Relaxed point defects in GeAlTe (P-3m1)

Each is one defect in a periodic cell, named by the atoms that it adds and removes. Nearby atoms may have rearranged, and its site needn't be the most stable one. Unless it was free, the lattice is the bulk crystal's, which may come from another functional.

Te in place of one Al atom (Al27Ge28Te29, charge -3), loosely relaxed in r2SCAN+rVV10:
84
Lattice="-8.1115 -7.0247 0 2.0279 -10.5371 0 -2.0279 -3.5124 23.7721" pbc="T T T"
Ge -4.078 -14.049 1.217
Ge -6.106 -10.532 1.218
Ge -2.046 -10.541 1.234
Ge -4.079 -7.029 1.226
Ge -0.016 -7.027 1.235
Ge -2.051 -3.513 1.235
Ge -6.104 -17.56 1.263
Ge -4.068 -11.717 2.034
Ge -4.065 -4.698 2.04
Ge -0.001 -4.691 2.046
Ge -6.08 -15.22 2.075
Ge -0.009 -11.724 2.081
Ge -6.081 -8.209 2.072
Ge -2.031 -8.205 2.05
Al -6.079 -15.194 4.548
Al -4.079 -11.718 4.486
Al -6.066 -8.216 4.54
Al -2.038 -8.202 4.513
Al -4.077 -4.681 4.496
Al 0.016 -4.679 4.508
Al -0.028 -11.726 4.554
Te -2.026 -5.847 5.748
Te -6.082 -12.852 5.806
Te -2.076 -12.902 5.771
Te -8.104 -9.378 5.78
Te -4.031 -9.394 5.788
Te -0.001 -9.358 5.765
Te -6.07 -5.864 5.768
Te -0.224 -11.891 8.703
Te -5.963 -15.107 8.938
Te -5.978 -8.228 9.06
Te -8.001 -11.719 9.414
Te -1.883 -8.209 9.36
Te -3.952 -4.741 9.404
Te -3.899 -11.633 9.66
Al -1.909 -3.287 10.415
Al -7.845 -14.2 10.498
Al -4.098 -14.153 10.452
Al -4.109 -7.16 10.473
Al -1.517 -10.544 10.608
Al -6.05 -10.34 10.555
Te -6.736 -17.76 11.452
Al -4.072 -14.126 13.017
Al -4.09 -7.084 13.038
Al -1.906 -3.283 12.959
Al -8.009 -14.157 13.065
Al -6.112 -10.404 13.126
Al -1.884 -10.448 13.132
Al -6.151 -17.541 13.844
Te -2.001 -5.798 14.096
Te -2.017 -12.877 14.272
Te -6.042 -12.841 14.321
Te -4.037 -9.354 14.442
Te -3.917 -16.334 14.571
Te -8.117 -9.502 14.72
Te -0.123 -9.208 14.804
Te -6.106 -15.225 18.004
Te -2.045 -15.223 17.987
Te -8.145 -11.748 18.007
Te -4.083 -11.716 17.996
Te -0.041 -11.721 18.003
Te -6.118 -8.207 18.01
Te -2.088 -8.186 18.026
Al -8.146 -16.394 19.254
Al -4.066 -16.395 19.26
Al -6.099 -12.891 19.27
Al -2.055 -12.894 19.27
Al -8.145 -9.394 19.258
Al -4.09 -9.381 19.28
Al -2.062 -5.852 19.291
Ge -8.143 -16.39 21.713
Ge -4.081 -16.389 21.72
Ge -6.106 -12.885 21.725
Ge -2.051 -12.881 21.729
Ge -8.145 -9.373 21.72
Ge -4.086 -9.369 21.737
Ge -2.06 -5.845 21.741
Ge -6.096 -17.573 22.536
Ge -8.124 -14.058 22.542
Ge -6.098 -10.553 22.549
Ge -4.061 -14.061 22.555
Ge -2.036 -10.549 22.553
Ge -4.069 -7.033 22.556
Ge -2.039 -3.519 22.575

Te in place of one Al atom (Al27Ge28Te29, charge -2, atomic moments summing to 0.6 μB), loosely relaxed in r2SCAN+rVV10:
84
Lattice="-8.1115 -7.0247 0 2.0279 -10.5371 0 -2.0279 -3.5124 23.7721" pbc="T T T"
Ge -6.048 -17.549 1.247
Ge -4.023 -14.046 1.222
Ge -6.05 -10.532 1.235
Ge -1.994 -10.531 1.226
Ge -4.027 -7.018 1.238
Ge 0.037 -7.014 1.223
Ge -1.998 -3.506 1.229
Ge -4.001 -11.718 2.039
Ge 0.048 -11.711 2.049
Ge -1.971 -8.194 2.035
Ge 0.048 -4.686 2.046
Ge -6.033 -15.212 2.062
Ge -6.032 -8.203 2.065
Ge -4.007 -4.683 2.052
Al -6.028 -15.185 4.529
Al -3.992 -11.708 4.494
Al 0.041 -11.704 4.509
Al -6.02 -8.197 4.53
Al -1.96 -8.198 4.49
Al -3.998 -4.665 4.515
Al 0.057 -4.672 4.503
Te -3.961 -9.378 5.746
Te -1.968 -12.87 5.793
Te -6.018 -12.836 5.777
Te -8.068 -9.362 5.762
Te 0.065 -9.364 5.76
Te -1.965 -5.853 5.756
Te -6.017 -5.839 5.759
Te -5.913 -8.347 8.82
Te -6.082 -15.105 8.944
Te -1.969 -8.233 9.22
Te -8.173 -11.701 9.352
Te -4.06 -4.651 9.364
Te -4.023 -11.79 9.513
Te 0.191 -11.563 9.51
Al -4.127 -7.144 10.319
Al -6.12 -10.396 10.439
Al 0.122 -7.136 10.421
Al -4.241 -14.267 10.556
Al -1.961 -10.518 10.581
Al -2.041 -3.385 10.586
Te -5.297 -17.663 11.597
Al -4.611 -7.126 12.858
Al -8.215 -14.122 12.981
Al -6.312 -10.403 13.003
Al -4.264 -14.175 13.122
Al -2.169 -10.474 13.119
Al -2.157 -3.495 13.116
Al -6.218 -17.575 13.93
Te -2.295 -5.963 14.053
Te -2.22 -12.868 14.319
Te -6.276 -12.837 14.274
Te -4.276 -9.342 14.348
Te -0.277 -9.26 14.605
Te -8.297 -9.567 14.686
Te -4.05 -16.301 14.779
Te -6.087 -15.21 18.014
Te -1.997 -15.215 18.014
Te -8.114 -11.736 18.021
Te -4.055 -11.714 17.995
Te -0.005 -11.703 18.015
Te -6.085 -8.207 18.018
Te -2.045 -8.184 18.024
Al -8.113 -16.382 19.272
Al -4.037 -16.388 19.258
Al -6.07 -12.877 19.283
Al -2.022 -12.881 19.275
Al -8.11 -9.385 19.269
Al -4.051 -9.381 19.277
Al -2.018 -5.856 19.306
Ge -8.096 -16.381 21.729
Ge -4.038 -16.385 21.719
Ge -6.061 -12.871 21.739
Ge -2.011 -12.875 21.732
Ge -8.097 -9.364 21.729
Ge -4.041 -9.363 21.734
Ge -2.012 -5.846 21.757
Ge -6.049 -17.566 22.542
Ge -1.99 -10.543 22.547
Ge -8.071 -14.051 22.558
Ge -4.018 -14.058 22.551
Ge -6.05 -10.538 22.558
Ge -4.026 -7.031 22.553
Ge -1.993 -3.511 22.566

Te in place of one Ge atom (Al28Ge27Te29, charge -2), relaxed in r2SCAN+rVV10:
84
Lattice="-8.1115 -7.0247 0 2.0279 -10.5371 0 -2.0279 -3.5124 23.7721" pbc="T T T"
Ge -4.042 -14.028 1.207
Ge -6.081 -10.586 1.189
Ge -2.027 -10.47 1.208
Ge -4.017 -7.003 1.188
Ge -0.035 -6.974 1.156
Ge -2.061 -3.498 1.194
Ge -4.012 -11.705 2.037
Ge -1.993 -8.154 2.033
Ge -4.063 -4.679 2.018
Ge -0.015 -4.649 2.023
Ge -5.861 -8.329 2.138
Te -6.052 -17.336 2.159
Ge -0.175 -11.769 2.168
Ge -6.105 -13.955 2.515
Al -6.026 -15.502 4.439
Al -4.128 -11.83 4.531
Al -1.986 -8.264 4.501
Al 0.222 -4.845 4.474
Al -4.007 -4.738 4.485
Al -0.015 -11.794 4.607
Al -5.972 -8.292 4.585
Te -8.052 -9.477 5.739
Te -1.933 -5.897 5.705
Te -2.058 -12.991 5.825
Te -3.937 -9.482 5.833
Te 0.016 -9.436 5.837
Te -5.968 -5.946 5.82
Te -6.013 -12.963 6.016
Te -6.077 -15.219 9.348
Te -8.115 -11.7 9.328
Te 0.008 -11.699 9.347
Te -6.083 -8.19 9.337
Te -2.024 -8.182 9.342
Te -4.05 -4.675 9.347
Te -4.046 -11.698 9.354
Al -6.084 -17.555 10.626
Al -4.059 -14.039 10.619
Al -6.097 -10.53 10.61
Al -2.028 -10.521 10.624
Al -4.065 -7.016 10.617
Al -0.004 -7.01 10.614
Al -2.028 -3.503 10.623
Al -6.092 -17.556 13.172
Al -8.121 -14.042 13.16
Al -4.067 -14.036 13.164
Al -6.101 -10.523 13.157
Al -2.03 -10.518 13.168
Al -4.069 -7.016 13.162
Al -2.039 -3.498 13.168
Te -4.073 -16.375 14.443
Te -6.106 -12.861 14.438
Te -2.048 -12.861 14.444
Te -4.079 -9.354 14.438
Te -2.047 -5.844 14.438
Te -8.131 -9.358 14.454
Te -0.012 -9.351 14.453
Te -2.058 -8.244 17.927
Te -6.125 -15.22 17.985
Te -2.052 -15.23 17.989
Te -8.148 -11.718 18.007
Te -4.109 -11.71 17.968
Te -0.025 -11.727 17.997
Te -6.114 -8.186 17.956
Al -4.088 -9.362 19.236
Al -8.144 -16.406 19.259
Al -4.083 -16.39 19.258
Al -6.108 -12.883 19.272
Al -2.066 -12.886 19.271
Al -8.126 -9.371 19.288
Al -2.056 -5.913 19.253
Ge -8.136 -16.389 21.718
Ge -4.097 -16.391 21.719
Ge -6.098 -12.881 21.731
Ge -1.995 -12.917 21.705
Ge -8.203 -9.406 21.726
Ge -4.085 -9.354 21.696
Ge -2.062 -5.818 21.681
Ge -6.097 -17.603 22.522
Ge -8.139 -14.047 22.503
Ge -4.035 -14.046 22.517
Ge -2.048 -10.567 22.479
Ge -6.106 -10.527 22.497
Ge -4.058 -7.018 22.498
Ge -2.043 -3.564 22.757

Te in place of one Ge atom (Al28Ge27Te29, charge +1, atomic moments summing to 0.5 μB), relaxed in r2SCAN+rVV10:
84
Lattice="-8.1115 -7.0247 0 2.0279 -10.5371 0 -2.0279 -3.5124 23.7721" pbc="T T T"
Ge -8.13 -7.358 1.147
Ge -3.742 -13.933 1.176
Ge -6.059 -10.563 1.217
Ge -2.034 -10.493 1.194
Ge -4.115 -7.026 1.217
Ge -0.297 -6.88 1.168
Ge -2.002 -3.491 1.208
Te -6.048 -15.224 1.988
Ge -3.995 -11.662 2.067
Ge -0.072 -11.719 2.077
Ge -6.054 -8.244 2.088
Ge -2.123 -8.207 2.069
Ge -3.941 -4.727 2.076
Ge 0.016 -4.614 2.06
Al -4.01 -11.703 4.524
Al 0.005 -11.726 4.536
Al -6.073 -8.222 4.546
Al -2.046 -8.187 4.524
Al -4.029 -4.676 4.535
Al -0.003 -4.676 4.515
Al -6.049 -15.244 4.648
Te -6.059 -12.867 5.76
Te -2.009 -12.889 5.813
Te -8.1 -9.374 5.802
Te -4.034 -9.381 5.812
Te -0.002 -9.373 5.779
Te -6.035 -5.879 5.812
Te -2.002 -5.859 5.792
Te -6.08 -15.218 9.334
Te -8.104 -11.705 9.333
Te -4.053 -11.708 9.34
Te 0.009 -11.704 9.341
Te -6.079 -8.199 9.341
Te -2.021 -8.19 9.342
Te -4.051 -4.683 9.345
Al -6.082 -17.555 10.616
Al -4.061 -14.047 10.614
Al -6.088 -10.538 10.618
Al -2.031 -10.533 10.613
Al -4.06 -7.024 10.617
Al 0.001 -7.017 10.615
Al -2.026 -3.509 10.614
Al -6.083 -17.566 13.165
Al -8.112 -14.058 13.164
Al -4.053 -14.051 13.162
Al -6.085 -10.541 13.167
Al -2.026 -10.539 13.162
Al -4.052 -7.029 13.165
Al -2.029 -3.519 13.163
Te -4.06 -16.39 14.434
Te -6.091 -12.884 14.436
Te -2.033 -12.877 14.436
Te -8.123 -9.369 14.439
Te -4.061 -9.368 14.437
Te -0.007 -9.371 14.44
Te -2.032 -5.858 14.441
Te -6.112 -15.22 18.005
Te -2.041 -15.21 17.992
Te -8.125 -11.7 17.994
Te -4.073 -11.709 17.995
Te -0.019 -11.7 18.007
Te -6.117 -8.187 17.981
Te -2.04 -8.203 18.006
Al -4.063 -16.386 19.238
Al -6.096 -12.876 19.25
Al -4.087 -9.36 19.235
Al -2.036 -5.855 19.239
Al -8.123 -16.394 19.279
Al -2.038 -12.873 19.256
Al -8.126 -9.362 19.256
Ge -8.126 -16.38 21.748
Ge -4.052 -16.368 21.702
Ge -6.101 -12.861 21.711
Ge -2.054 -12.859 21.721
Ge -8.118 -9.355 21.726
Ge -4.096 -9.34 21.7
Ge -2.037 -5.86 21.703
Ge -6.057 -17.556 22.518
Ge -8.101 -14.043 22.54
Ge -4.062 -14.04 22.523
Ge -6.082 -10.538 22.54
Ge -2.057 -10.519 22.512
Ge -4.05 -7.018 22.529
Ge -2.032 -3.517 22.493

Te in place of one Ge atom (Al28Ge27Te29, charge -1, atomic moments summing to 0.4 μB), loosely relaxed in r2SCAN+rVV10:
84
Lattice="-8.1115 -7.0247 0 2.0279 -10.5371 0 -2.0279 -3.5124 23.7721" pbc="T T T"
Ge -4.024 -14.042 1.218
Ge -6.07 -10.623 1.213
Ge -2.032 -10.476 1.225
Ge -4.028 -7.024 1.208
Ge -0.07 -6.987 1.169
Ge -2.073 -3.531 1.219
Te -6.073 -17.374 1.759
Ge -4.067 -4.705 2.04
Ge -0.012 -4.674 2.046
Ge -0.159 -11.783 2.122
Ge -3.996 -11.722 2.051
Ge -5.899 -8.346 2.103
Ge -2.011 -8.168 2.053
Ge -6.112 -13.943 2.479
Al -6.051 -15.324 4.504
Al -4.132 -11.818 4.532
Al -2.007 -8.252 4.515
Al 0.165 -4.82 4.506
Al -4.023 -4.738 4.503
Al -0.016 -11.779 4.568
Al -6.014 -8.271 4.554
Te -8.074 -9.447 5.737
Te -1.965 -5.898 5.74
Te -2.047 -12.965 5.8
Te -3.988 -9.456 5.807
Te 0.017 -9.432 5.797
Te -6.02 -5.932 5.789
Te -6.036 -12.929 6.023
Te -8.111 -11.709 9.345
Te 0.012 -11.712 9.343
Te -6.079 -8.201 9.34
Te -2.02 -8.194 9.341
Te -4.047 -4.687 9.345
Te -6.073 -15.232 9.351
Te -4.041 -11.707 9.359
Al -6.082 -17.569 10.626
Al -4.054 -14.051 10.619
Al -6.088 -10.538 10.618
Al -2.019 -10.531 10.623
Al -4.059 -7.027 10.616
Al 0 -7.026 10.616
Al -2.03 -3.511 10.623
Al -6.085 -17.568 13.173
Al -8.115 -14.056 13.163
Al -4.055 -14.05 13.164
Al -6.087 -10.538 13.165
Al -2.022 -10.533 13.17
Al -4.056 -7.028 13.163
Al -2.031 -3.514 13.169
Te -4.061 -16.389 14.442
Te -6.095 -12.88 14.437
Te -2.037 -12.875 14.445
Te -8.122 -9.371 14.45
Te -4.065 -9.365 14.442
Te -2.037 -5.857 14.442
Te -0.005 -9.364 14.454
Te -6.114 -15.214 17.995
Te -2.036 -15.223 17.999
Te -8.137 -11.714 18.024
Te -4.089 -11.706 17.99
Te -0.019 -11.709 18.005
Te -6.118 -8.186 17.984
Te -2.052 -8.202 17.985
Al -4.084 -9.356 19.246
Al -8.132 -16.391 19.27
Al -4.072 -16.381 19.259
Al -6.093 -12.882 19.278
Al -2.043 -12.883 19.27
Al -8.135 -9.37 19.286
Al -2.046 -5.863 19.293
Ge -8.129 -16.393 21.726
Ge -4.081 -16.381 21.718
Ge -6.095 -12.885 21.734
Ge -2.043 -12.881 21.715
Ge -8.14 -9.37 21.734
Ge -4.089 -9.353 21.701
Ge -2.054 -5.862 21.738
Ge -6.079 -17.576 22.542
Ge -8.113 -14.064 22.537
Ge -4.047 -14.052 22.543
Ge -6.086 -10.546 22.526
Ge -2.05 -10.544 22.501
Ge -4.076 -7.032 22.535
Ge -2.037 -3.53 22.577

Te in place of one Ge atom (Al64Ge63Te65, charge +2), relaxed in r2SCAN+rVV10:
192
Lattice="16.223 0 0 8.1115 14.0495 0 0 0 23.7721" pbc="T T T"
Ge 8.116 0.001 1.231
Ge 6.115 3.526 1.23
Ge 10.105 3.53 1.231
Ge 2.266 3.652 1.162
Ge 13.957 3.663 1.163
Ge 4.085 7.045 1.23
Ge 8.112 7.025 1.239
Ge 12.137 7.047 1.228
Ge 16.226 7.059 1.219
Ge 6.081 10.5 1.232
Ge 10.145 10.5 1.229
Ge 14.199 10.538 1.23
Ge 18.255 10.543 1.231
Ge 8.12 13.77 1.166
Ge 12.195 14.034 1.22
Ge 20.264 14.044 1.222
Ge 4.127 2.31 2.072
Ge 8.114 2.334 2.064
Ge 12.1 2.322 2.073
Te 16.219 2.339 2.058
Ge 6.093 5.859 2.063
Ge 10.136 5.861 2.065
Ge 14.193 5.94 2.076
Ge 18.26 5.934 2.072
Ge 8.115 9.361 2.065
Ge 12.183 9.374 2.067
Ge 16.23 9.389 2.06
Ge 20.273 9.374 2.065
Ge 10.209 12.833 2.077
Ge 22.252 12.833 2.075
Ge 14.216 12.873 2.059
Ge 18.247 12.879 2.059
Al 4.098 2.359 4.53
Al 8.12 2.352 4.521
Al 12.14 2.365 4.532
Al 6.101 5.865 4.521
Al 10.138 5.866 4.522
Al 14.172 5.886 4.533
Al 18.289 5.884 4.53
Al 8.119 9.363 4.523
Al 12.171 9.37 4.524
Al 16.233 9.375 4.517
Al 20.291 9.371 4.522
Al 10.153 12.846 4.534
Al 22.309 12.849 4.533
Al 14.206 12.884 4.517
Al 18.26 12.886 4.517
Al 16.23 2.346 4.727
Te 2.066 1.157 5.781
Te 6.103 1.171 5.792
Te 10.139 1.172 5.792
Te 14.17 1.16 5.783
Te 4.067 4.689 5.786
Te 8.12 4.688 5.786
Te 12.173 4.694 5.79
Te 16.23 4.727 5.778
Te 6.091 8.202 5.786
Te 10.148 8.203 5.787
Te 14.205 8.216 5.794
Te 18.26 8.213 5.792
Te 8.12 11.712 5.79
Te 12.188 11.709 5.794
Te 16.233 11.715 5.778
Te 20.277 11.709 5.793
Te 4.052 2.341 9.341
Te 8.111 2.34 9.337
Te 12.169 2.341 9.341
Te 16.223 2.343 9.337
Te 6.081 5.854 9.341
Te 10.141 5.854 9.341
Te 14.198 5.853 9.34
Te 18.247 5.853 9.341
Te 8.111 9.369 9.341
Te 12.169 9.368 9.337
Te 16.222 9.367 9.335
Te 20.276 9.369 9.337
Te 10.139 12.883 9.341
Te 14.195 12.879 9.335
Te 18.25 12.879 9.335
Te 22.306 12.884 9.341
Al 0 0.002 10.618
Al 4.059 -0.001 10.618
Al 8.111 -0.001 10.616
Al 12.164 -0.001 10.618
Al 2.028 3.513 10.618
Al 6.085 3.512 10.615
Al 10.138 3.512 10.615
Al 14.195 3.514 10.618
Al 8.111 7.026 10.615
Al 12.168 7.028 10.616
Al 16.223 7.03 10.618
Al 20.278 7.028 10.616
Al 10.141 10.538 10.616
Al 14.197 10.539 10.616
Al 18.249 10.539 10.616
Al 22.304 10.538 10.615
Al 4.054 -0.001 13.167
Al 8.11 -0.001 13.166
Al 12.166 -0.001 13.167
Al 2.029 3.513 13.168
Al 6.084 3.514 13.166
Al 10.137 3.514 13.166
Al 14.192 3.512 13.168
Al 4.058 7.024 13.166
Al 8.11 7.024 13.165
Al 12.163 7.024 13.166
Al 16.221 7.024 13.167
Al 6.084 10.534 13.166
Al 10.137 10.534 13.166
Al 14.193 10.536 13.166
Al 18.249 10.537 13.166
Al 8.11 14.047 13.168
Te 2.026 1.171 14.442
Te 6.082 1.173 14.44
Te 10.139 1.173 14.44
Te 14.195 1.171 14.442
Te 4.057 4.684 14.443
Te 8.111 4.685 14.444
Te 12.165 4.683 14.443
Te 16.222 4.681 14.442
Te 6.085 8.194 14.444
Te 10.136 8.194 14.444
Te 14.192 8.194 14.44
Te 18.252 8.194 14.44
Te 8.111 11.706 14.443
Te 12.164 11.706 14.44
Te 16.221 11.708 14.442
Te 20.28 11.706 14.44
Te 4.05 2.339 18.025
Te 8.104 2.343 18.016
Te 12.16 2.339 18.025
Te 16.216 2.338 18.017
Te 10.133 5.85 18.023
Te 6.076 5.85 18.026
Te 14.186 5.852 18.021
Te 18.245 5.851 18.024
Te 8.104 9.364 18.026
Te 12.157 9.36 18.014
Te 16.217 9.361 18.018
Te 20.277 9.361 18.016
Te 10.134 12.873 18.024
Te 14.187 12.876 18.019
Te 18.246 12.877 18.018
Te 22.301 12.875 18.026
Al 2.02 1.167 19.27
Al 6.082 1.166 19.277
Al 10.127 1.167 19.278
Al 14.189 1.169 19.272
Al 4.05 4.681 19.278
Al 8.105 4.679 19.282
Al 12.158 4.681 19.276
Al 16.215 4.68 19.268
Al 6.076 8.193 19.282
Al 10.134 8.192 19.28
Al 14.187 8.197 19.275
Al 18.247 8.198 19.277
Al 8.106 11.703 19.278
Al 12.165 11.699 19.277
Al 16.217 11.705 19.278
Al 20.268 11.701 19.278
Ge 2.048 1.157 21.737
Ge 6.09 1.168 21.738
Ge 10.13 1.171 21.739
Ge 14.175 1.16 21.74
Ge 4.073 4.694 21.745
Ge 8.108 4.688 21.742
Ge 12.142 4.697 21.742
Ge 16.22 4.709 21.736
Ge 6.087 8.193 21.743
Ge 10.132 8.192 21.74
Ge 14.189 8.202 21.736
Ge 18.254 8.203 21.738
Ge 8.11 11.683 21.744
Ge 12.171 11.698 21.738
Ge 16.223 11.707 21.738
Ge 20.275 11.703 21.739
Ge 0.002 0.001 22.501
Ge 14.195 3.516 22.499
Ge 18.247 3.512 22.498
Ge 16.224 7.049 22.546
Ge 12.186 14.038 22.547
Ge 20.262 14.043 22.549
Ge 6.091 3.506 22.555
Ge 10.129 3.509 22.555
Ge 8.111 7.026 22.563
Ge 12.167 7.038 22.552
Ge 20.279 7.037 22.555
Ge 10.149 10.533 22.554
Ge 14.202 10.54 22.555
Ge 18.249 10.542 22.555
Ge 22.298 10.534 22.556
Ge 16.224 14.045 22.556

Al in place of one Ge atom (Al65Ge63Te64, charge -1), relaxed in r2SCAN+rVV10:
192
Lattice="16.223 0 0 8.1115 14.0495 0 0 0 23.7721" pbc="T T T"
Ge 6.086 3.51 1.237
Ge 10.154 3.509 1.238
Ge 4.057 7.027 1.245
Ge 8.118 7.034 1.238
Ge 12.178 7.028 1.245
Ge 16.228 7.02 1.246
Ge 14.198 10.537 1.248
Ge 18.256 10.536 1.247
Ge 16.23 14.044 1.245
Ge 14.22 3.516 1.255
Ge 18.242 3.518 1.255
Ge 22.296 10.548 1.253
Ge 10.157 10.551 1.254
Al 8.114 14.047 1.251
Ge 12.173 14.033 1.253
Ge 20.284 14.032 1.254
Ge 4.058 2.34 2.04
Ge 8.12 2.345 2.039
Ge 12.183 2.339 2.042
Ge 6.092 5.858 2.039
Ge 10.146 5.857 2.039
Ge 14.195 5.854 2.046
Ge 18.264 5.856 2.047
Ge 8.117 9.38 2.042
Ge 12.168 9.365 2.045
Ge 16.228 9.367 2.045
Ge 20.286 9.363 2.046
Ge 10.147 12.886 2.049
Ge 14.205 12.886 2.048
Ge 18.252 12.884 2.048
Ge 22.31 12.88 2.048
Ge 16.234 2.34 2.051
Al 4.058 2.34 4.497
Al 8.124 2.343 4.497
Al 12.189 2.342 4.498
Al 16.236 2.38 4.491
Al 6.091 5.862 4.497
Al 10.154 5.864 4.497
Al 14.212 5.858 4.506
Al 18.258 5.857 4.507
Al 8.121 9.385 4.498
Al 12.179 9.379 4.505
Al 16.234 9.373 4.504
Al 20.287 9.378 4.507
Al 10.179 12.87 4.49
Al 14.203 12.88 4.508
Al 18.267 12.881 4.508
Al 22.287 12.869 4.489
Te 2.034 1.174 5.764
Te 6.095 1.18 5.765
Te 10.152 1.18 5.767
Te 14.212 1.173 5.761
Te 4.07 4.685 5.765
Te 8.122 4.689 5.759
Te 12.175 4.687 5.765
Te 16.235 4.71 5.804
Te 6.096 8.201 5.765
Te 10.146 8.203 5.766
Te 14.206 8.203 5.769
Te 18.26 8.2 5.77
Te 8.121 11.722 5.76
Te 12.196 11.704 5.802
Te 16.235 11.714 5.771
Te 20.272 11.703 5.805
Te 4.056 2.343 9.339
Te 8.11 2.342 9.34
Te 12.166 2.343 9.338
Te 16.223 2.342 9.339
Te 6.083 5.855 9.34
Te 10.138 5.855 9.34
Te 14.193 5.855 9.341
Te 18.251 5.855 9.341
Te 8.11 9.367 9.338
Te 12.166 9.366 9.341
Te 16.222 9.367 9.338
Te 20.278 9.366 9.341
Te 10.138 12.88 9.339
Te 14.195 12.88 9.341
Te 18.249 12.88 9.341
Te 22.306 12.88 9.339
Al 0 0.001 10.616
Al 4.055 0.002 10.616
Al 8.111 0.002 10.618
Al 12.168 0.002 10.616
Al 2.029 3.512 10.616
Al 6.083 3.513 10.618
Al 10.14 3.513 10.617
Al 14.196 3.512 10.616
Al 4.057 7.025 10.618
Al 8.111 7.027 10.617
Al 12.167 7.025 10.618
Al 16.223 7.026 10.616
Al 6.085 10.539 10.616
Al 10.138 10.539 10.616
Al 14.195 10.538 10.616
Al 18.25 10.538 10.616
Al -0.002 0 13.165
Al 4.054 0 13.165
Al 8.11 0.001 13.165
Al 12.167 0 13.165
Al 2.027 3.511 13.165
Al 6.082 3.512 13.167
Al 10.138 3.511 13.166
Al 14.194 3.51 13.165
Al 4.055 7.024 13.165
Al 8.109 7.024 13.166
Al 12.165 7.023 13.165
Al 16.221 7.022 13.164
Al 6.082 10.538 13.165
Al 10.137 10.537 13.165
Al 14.192 10.538 13.164
Al 18.25 10.538 13.164
Te 2.027 1.17 14.445
Te 6.084 1.17 14.445
Te 10.139 1.17 14.444
Te 14.195 1.17 14.445
Te 4.055 4.683 14.445
Te 8.111 4.683 14.445
Te 12.168 4.683 14.444
Te 16.222 4.681 14.443
Te 6.083 8.196 14.444
Te 10.139 8.195 14.443
Te 14.194 8.195 14.44
Te 18.25 8.195 14.44
Te 8.111 11.708 14.444
Te 12.166 11.708 14.443
Te 16.222 11.708 14.44
Te 20.279 11.708 14.444
Te 4.061 2.343 18.007
Te 8.108 2.337 18.029
Te 12.151 2.345 18.007
Te 16.221 2.347 18.032
Te 6.08 5.85 18.028
Te 14.192 5.849 18.031
Te 18.247 5.85 18.031
Te 10.137 5.85 18.03
Te 8.108 9.348 18.006
Te 12.164 9.363 18.032
Te 16.218 9.362 18.035
Te 20.273 9.363 18.031
Te 10.143 12.87 18.031
Te 14.19 12.873 18.033
Te 18.245 12.874 18.031
Te 22.295 12.87 18.031
Al 2.037 1.173 19.289
Al 6.076 1.17 19.296
Al 10.137 1.17 19.296
Al 14.178 1.175 19.287
Al 4.054 4.675 19.296
Al 8.108 4.679 19.295
Al 12.163 4.675 19.298
Al 16.219 4.68 19.307
Al 6.082 8.192 19.295
Al 10.131 8.193 19.298
Al 14.188 8.189 19.303
Al 18.248 8.19 19.302
Al 8.107 11.687 19.287
Al 12.162 11.703 19.307
Al 16.218 11.706 19.303
Al 20.272 11.704 19.306
Ge 2.026 1.162 21.734
Ge 14.209 1.16 21.731
Ge 8.111 11.715 21.731
Ge 6.082 1.164 21.754
Ge 10.15 1.164 21.755
Ge 4.056 4.674 21.755
Ge 8.118 4.68 21.751
Ge 12.182 4.674 21.757
Ge 16.229 4.672 21.763
Ge 6.087 8.201 21.754
Ge 10.141 8.201 21.757
Ge 14.199 8.191 21.761
Ge 18.255 8.191 21.76
Ge 12.165 11.706 21.764
Ge 16.226 11.703 21.761
Ge 20.284 11.708 21.762
Ge 4.053 0.003 22.57
Ge 8.116 0.002 22.562
Ge 12.183 0.005 22.57
Ge 2.036 3.498 22.572
Ge 6.091 3.511 22.558
Ge 10.148 3.511 22.559
Ge 14.205 3.496 22.572
Ge 4.065 7.021 22.562
Ge 8.115 7.026 22.559
Ge 12.168 7.022 22.563
Ge 16.229 7.018 22.566
Ge 6.095 10.544 22.57
Ge 10.13 10.545 22.571
Ge 14.196 10.537 22.568
Ge 18.258 10.536 22.566
Ge 8.119 14.048 22.567
